Relaxed crystal structures

ZrRuSe (F-43m), relaxed in r2SCAN+rVV10:
{"group": "F-43m", "cell": {"a": 6.061}, "sites": [["Zr", "4a", 0, 0, 0], ["Se", "4b", 0.5, 0.5, 0.5], ["Ru", "4c", 0.25, 0.25, 0.25]]}

ZrSe2 (R-3m), relaxed in r2SCAN+rVV10:
{"group": "R-3m", "cell": {"a": 3.792, "c": 19.047}, "sites": [["Zr", "3a", 0, 0, 0], ["Se", "6c", 0, 0, 0.2511]]}

PtZr2Se6 (P-31m), relaxed in r2SCAN+rVV10:
{"group": "P-31m", "cell": {"a": 6.386, "c": 6.34}, "sites": [["Pt", "1a", 0, 0, 0], ["Zr", "2c", "1/3", "2/3", 0], ["Se", "6k", 0.3174, 0, 0.2466]]}

InZrSe3 (R-3), relaxed in r2SCAN:
{"group": "R-3", "cell": {"a": 6.703, "c": 23.982}, "sites": [["In", "3a", 0, 0, 0], ["In", "3b", 0, 0, 0.5], ["Zr", "6c", 0, 0, 0.1717], ["Se", "18f", 0.3399, 0.0111, 0.232]]}

TlScZr2Se6 (R-3), relaxed in r2SCAN+rVV10:
{"group": "R-3", "cell": {"a": 6.617, "c": 23.972}, "sites": [["Tl", "3a", 0, 0, 0], ["Sc", "3b", 0, 0, 0.5], ["Zr", "6c", 0, 0, 0.169], ["Se", "18f", 0.3352, 0.0017, 0.2314]]}

TlBiZr2Se6 (R-3), relaxed in r2SCAN:
{"group": "R-3", "cell": {"a": 6.872, "c": 24.539}, "sites": [["Tl", "3a", 0, 0, 0], ["Bi", "3b", 0, 0, 0.5], ["Zr", "6c", 0, 0, 0.1686], ["Se", "18f", 0.3356, 0.0253, 0.2306]]}

PbZr2SnSe6 (R-3), relaxed in r2SCAN:
{"group": "R-3", "cell": {"a": 6.944, "c": 22.081}, "sites": [["Pb", "3a", 0, 0, 0], ["Sn", "3b", 0, 0, 0.5], ["Zr", "6c", 0, 0, 0.1714], ["Se", "18f", 0.3393, 0.0289, 0.2368]]}

MgZr2SnSe6 (R3), relaxed in r2SCAN+rVV10:
{"group": "R3", "cell": {"a": 6.845, "c": 18.87}, "sites": [["Sn", "3a", 0, 0, 0.358], ["Mg", "3a", 0, 0, 0.6513], ["Zr", "3a", 0, 0, 0.1608], ["Zr", "3a", 0, 0, 0.8461], ["Se", "9b", 0.3203, 0.0027, 0.2485], ["Se", "9b", 0.6799, 0.9549, 0.7505]]}

HfZr2Se6 (P-31m), relaxed in r2SCAN+rVV10:
{"group": "P-31m", "cell": {"a": 6.54, "c": 6.192}, "sites": [["Hf", "1a", 0, 0, 0], ["Zr", "2c", "1/3", "2/3", 0], ["Se", "6k", 0.3306, 0, 0.2528]]}
